Relaxed structures: P21/m PbTi3O7(100) on Pm-3m CsPbCl3(110)

2 cells of PbTi3O7(100) on 2 of CsPbCl3(110), with [010] along [1-10]; the film is strained by +4.9% and +4.5% in the plane and −3.3% along its normal. The learned potential PET-MAD placed the film on the substrate, for up to three pairs of terminations. DFT then relaxed up to 6 Å on each side of the interface, with the rest of the substrate held and the rest of the film rigid, and the same atoms of each slab alone.

The interface (30 Cl, 10 Cs, 84 O, 22 Pb and 36 Ti atoms), relaxed in r2SCAN+rVV10:
182
Lattice="0 7.9551 0 -11.2503 0 0 0 0 51.2" pbc="T T F"
Cl -8.445 6.743 6.645
Cl -2.82 6.743 6.645
Pb -8.446 4.307 7.738
Pb -2.821 4.307 7.738
Cs -5.63 0.031 8.245
Cs -0.005 0.031 8.245
Cl -5.628 4.157 8.171
Cl -0.002 4.157 8.171
Cl -8.446 1.853 9.657
Cl -2.82 1.853 9.657
Cl -8.435 5.548 10.122
Cl -2.81 5.548 10.122
Pb -8.438 0 11.8
Cl -5.625 0 11.8
Pb -2.813 0 11.8
Cl 0 0 11.8
Cs -5.625 3.978 11.8
Cs 0 3.978 11.8
Cl -8.438 1.989 13.789
Cl -2.813 1.989 13.789
Cl -8.438 5.966 13.789
Cl -2.813 5.966 13.789
Cs -5.625 0 15.778
Cs 0 0 15.778
Pb -8.438 3.978 15.778
Cl -5.625 3.978 15.778
Pb -2.813 3.978 15.778
Cl 0 3.978 15.778
Cl -8.438 1.989 17.766
Cl -2.813 1.989 17.766
Cl -8.438 5.966 17.766
Cl -2.813 5.966 17.766
Pb -8.438 0 19.755
Cl -5.625 0 19.755
Pb -2.813 0 19.755
Cl 0 0 19.755
Cs -5.625 3.978 19.755
Cs 0 3.978 19.755
Cl -2.776 5.306 21.122
Cl -8.575 2.245 21.603
Cl -8.123 5.75 21.692
Cl -2.697 1.907 21.969
Cs -6.372 0.346 23.131
Cl -5.556 3.701 23.33
Cl -11.19 4.118 23.45
Pb -2.681 4.255 23.533
Cl -3.378 6.978 23.931
Pb -8.424 4.341 23.961
Cl -9.156 6.891 24.937
Cs -0.781 0.903 24.962
O -6.725 1.231 25.996
O -6.796 4.667 26.004
Pb -5.091 3.013 26.135
Pb -4.774 6.898 26.247
O -3.458 0.815 26.703
O -3.491 5.014 26.687
O -9.326 0.961 27.3
O -0.285 2.867 27.302
O -9.322 4.852 27.312
O -0.282 6.904 27.302
Ti -9.771 6.866 27.456
Ti -7.371 0.954 27.575
Ti -7.389 4.919 27.637
Ti -9.788 2.9 27.672
O -7.655 6.886 27.849
O -7.723 2.906 27.994
O -5.503 0.968 28.401
O -5.513 4.849 28.382
Ti -3.373 0.965 28.461
Ti -3.343 4.893 28.46
O -3.035 2.921 28.57
O -3.044 6.892 28.651
O -1.456 0.916 28.907
O -1.447 4.88 28.901
Ti -1.162 2.962 29.015
Ti -1.2 6.953 29.01
O -9.92 6.885 29.289
O -10.052 2.92 29.415
O -7.793 0.913 29.812
O -7.794 4.906 29.797
Ti -8.068 2.879 30.116
Ti -8.166 6.877 30.081
Ti -5.776 0.802 30.31
Ti -5.781 4.847 30.31
O -6.163 6.895 30.318
O -3.939 0.926 30.407
O -6.182 2.942 30.372
O -3.94 4.922 30.385
O -1.22 2.871 30.875
O -1.179 6.856 30.864
O -8.696 2.873 31.74
O -8.696 6.851 31.74
Pb -0.001 1.05 31.978
Pb -3.315 2.801 31.987
Pb -0.001 5.028 31.978
Pb -3.315 6.778 31.987
O -5.862 0.979 32.233
O -5.862 4.957 32.233
O -2.133 0.957 33.019
O -2.133 4.935 33.019
O -8.335 0.9 33.648
O -10.61 2.87 33.584
O -8.335 4.878 33.648
O -10.61 6.848 33.584
Ti -8.728 3.063 33.661
Ti -8.728 7.041 33.661
Ti -6.3 0.954 33.926
Ti -6.3 4.932 33.926
O -6.747 2.916 34.21
O -6.747 6.894 34.21
O -4.487 0.904 34.657
O -4.487 4.881 34.657
Ti -2.304 0.859 34.863
Ti -2.304 4.837 34.863
O -1.957 2.933 34.973
O -1.957 6.911 34.973
O -0.374 0.914 35.297
O -0.374 4.891 35.297
Ti -0.037 2.993 35.408
Ti -0.037 6.971 35.408
O -9.081 2.944 35.618
O -9.081 6.922 35.618
O -6.827 0.932 36.065
O -6.827 4.91 36.065
Ti -7.281 2.9 36.346
Ti -7.281 6.878 36.346
Ti -4.849 0.78 36.611
O -5.234 2.949 36.631
Ti -4.849 4.758 36.611
O -5.234 6.926 36.631
O -2.964 0.979 36.692
O -2.964 4.956 36.692
O -0.193 2.895 37.254
O -0.193 6.873 37.254
O -7.713 2.873 38.042
O -7.713 6.851 38.042
Pb -10.268 1.05 38.28
Pb -2.332 2.801 38.289
Pb -10.268 5.028 38.28
Pb -2.332 6.778 38.289
O -4.879 0.979 38.534
O -4.879 4.957 38.534
O -1.073 1.02 39.487
O -1.073 4.997 39.487
O -7.426 0.927 39.912
O -9.622 2.944 39.902
Ti -7.794 3.017 39.945
O -7.426 4.904 39.912
O -9.622 6.921 39.902
Ti -7.794 6.995 39.945
Ti -5.492 0.972 40.167
Ti -5.492 4.949 40.167
O -5.8 2.93 40.473
O -5.8 6.908 40.473
O -3.681 0.946 40.885
O -3.681 4.924 40.885
Ti -0.95 0.961 41.344
Ti -0.95 4.939 41.344
O -0.694 2.984 41.459
O -0.694 6.961 41.459
O -10.362 0.98 41.787
O -10.362 4.958 41.787
O -8.034 2.922 41.864
Ti -10.044 2.999 41.907
O -8.034 6.9 41.864
Ti -10.044 6.977 41.907
O -5.899 0.931 42.416
O -5.899 4.909 42.416
Ti -3.802 0.954 42.639
Ti -3.802 4.931 42.639
Ti -6.229 2.939 42.711
Ti -6.229 6.916 42.711
O -2.028 0.982 42.879
O -2.028 4.96 42.879
O -4.268 2.931 42.994
O -4.268 6.909 42.994
O -9.903 2.974 43.714
O -9.903 6.952 43.714
O -6.964 2.826 44.296
O -6.964 6.804 44.296
Pb -8.7 1.33 44.553
Pb -8.7 5.307 44.553

The strained slab of P21/m PbTi3O7(100) alone (84 O, 12 Pb and 36 Ti atoms), relaxed in r2SCAN+rVV10:
132
Lattice="0 7.9551 0 -11.2503 0 0 0 0 33.6" pbc="T T F"
Pb -4.841 2.728 7.274
O -6.613 1.237 7.772
O -6.638 4.751 7.793
Pb -5.05 6.432 8.113
O -3.636 1.213 8.384
O -3.732 4.585 8.409
O -9.307 0.931 9.041
O -0.311 2.865 9.143
O -9.329 4.878 9.06
O -0.275 6.862 9.139
Ti -7.321 0.963 9.309
Ti -9.811 2.881 9.408
Ti -7.424 4.836 9.354
Ti -9.757 6.924 9.387
O -7.662 6.892 9.536
O -7.709 2.91 9.722
Ti -3.528 0.922 10.108
O -3.185 6.86 10.136
O -5.528 0.833 10.175
Ti -3.452 4.759 10.206
O -5.546 5.092 10.177
O -3.157 2.87 10.467
O -1.589 0.882 10.61
O -1.594 4.847 10.585
Ti -1.367 6.889 10.668
Ti -1.292 2.847 10.765
O -9.881 6.923 11.137
O -9.965 2.874 11.167
O -7.783 0.921 11.578
O -7.793 4.909 11.56
Ti -8.096 2.861 11.875
Ti -8.09 6.878 11.888
Ti -5.765 0.838 12.103
O -6.159 2.942 12.092
Ti -5.8 4.849 12.09
O -3.958 4.901 12.141
O -3.95 0.904 12.161
O -6.171 6.911 12.161
O -1.277 6.808 12.534
O -1.213 2.857 12.627
O -8.701 2.878 13.513
O -8.701 6.856 13.513
Pb -0.005 1.055 13.751
Pb -3.32 2.806 13.759
Pb -0.005 5.033 13.751
Pb -3.32 6.783 13.759
O -5.867 0.984 14.005
O -5.867 4.962 14.005
O -2.138 0.962 14.791
O -2.138 4.94 14.791
O -8.339 0.905 15.42
O -10.615 2.875 15.357
Ti -8.733 3.068 15.434
O -8.339 4.883 15.42
O -10.615 6.853 15.357
Ti -8.733 7.046 15.434
Ti -6.305 0.959 15.698
Ti -6.305 4.937 15.698
O -6.751 2.921 15.982
O -6.751 6.899 15.982
O -4.492 0.909 16.429
O -4.492 4.886 16.429
Ti -2.309 0.864 16.635
Ti -2.309 4.842 16.635
O -1.961 2.938 16.745
O -1.961 6.916 16.745
O -0.379 0.919 17.069
O -0.379 4.896 17.069
Ti -0.042 2.998 17.18
Ti -0.042 6.976 17.18
O -9.086 2.949 17.391
O -9.086 6.927 17.391
O -6.832 0.937 17.838
O -6.832 4.915 17.838
Ti -7.286 2.905 18.119
Ti -7.286 6.883 18.119
Ti -4.854 0.785 18.384
O -5.239 2.954 18.403
Ti -4.854 4.762 18.384
O -5.239 6.931 18.403
O -2.969 0.984 18.464
O -2.969 4.961 18.464
O -0.198 2.9 19.027
O -0.198 6.877 19.027
O -7.718 2.878 19.814
O -7.718 6.856 19.814
Pb -10.273 1.055 20.052
Pb -2.337 2.806 20.061
Pb -10.273 5.033 20.052
Pb -2.337 6.783 20.061
O -4.884 0.984 20.307
O -4.884 4.962 20.307
O -1.078 1.025 21.259
O -1.078 5.002 21.259
O -7.431 0.932 21.684
O -9.627 2.948 21.674
Ti -7.798 3.022 21.717
O -7.431 4.909 21.684
O -9.627 6.926 21.674
Ti -7.798 7 21.717
Ti -5.497 0.977 21.939
Ti -5.497 4.954 21.939
O -5.805 2.935 22.246
O -5.805 6.913 22.246
O -3.686 0.951 22.658
O -3.686 4.929 22.658
Ti -0.955 0.966 23.117
Ti -0.955 4.944 23.117
O -0.699 2.989 23.231
O -0.699 6.966 23.231
O -10.367 0.985 23.56
O -8.039 2.927 23.636
O -10.367 4.963 23.56
O -8.039 6.905 23.636
Ti -10.049 3.004 23.679
Ti -10.049 6.982 23.679
O -5.904 0.936 24.189
O -5.904 4.914 24.189
Ti -3.807 0.958 24.411
Ti -3.807 4.936 24.411
Ti -6.234 2.944 24.483
Ti -6.234 6.921 24.483
O -2.033 0.987 24.651
O -2.033 4.964 24.651
O -4.272 2.936 24.766
O -4.272 6.913 24.766
O -9.908 2.979 25.486
O -9.908 6.957 25.486
O -6.969 2.831 26.068
O -6.969 6.809 26.068
Pb -8.705 1.335 26.326
Pb -8.705 5.312 26.326
